Relaxed surfaces of NbFeTe2 (Pmna)

Miller indices refer to the conventional cell with roughly a = 7.9 Å, b = 7.2 Å, c = 6.2 Å. A slab's termination, or an adsorbate's site, needn't be the most stable one. Unless it was free, the lattice is the bulk crystal's, which may come from another functional.

A (010) slab (8 Fe, 8 Nb and 16 Te atoms, net moment 16.5 μB), relaxed in r2SCAN+rVV10:
32
Lattice="6.3378 0 0 0 8.0437 0 0 0 26.8606" pbc="T T F"
Te 4.753 2.011 7.387
Te 4.753 6.033 7.387
Te 1.532 0 8.048
Te 1.637 4.022 8.048
Fe 4.022 0 8.881
Fe 5.485 4.022 8.881
Nb 6.333 1.638 9.729
Nb 3.173 2.384 9.729
Nb 3.173 5.66 9.729
Nb 6.333 6.406 9.729
Fe 2.314 0 10.575
Fe 0.855 4.022 10.575
Te 4.798 0 11.404
Te 4.709 4.022 11.404
Te 1.584 2.011 12.066
Te 1.584 6.033 12.066
Te 4.753 2.011 14.794
Te 4.753 6.033 14.794
Te 1.54 0 15.457
Te 1.629 4.022 15.457
Fe 4.024 0 16.286
Fe 5.483 4.022 16.286
Nb 0.005 1.638 17.132
Nb 3.164 2.384 17.132
Nb 3.164 5.66 17.132
Nb 0.005 6.406 17.132
Fe 2.316 0 17.98
Fe 0.853 4.022 17.98
Te 4.806 0 18.812
Te 4.701 4.022 18.812
Te 1.584 2.011 19.473
Te 1.584 6.033 19.473
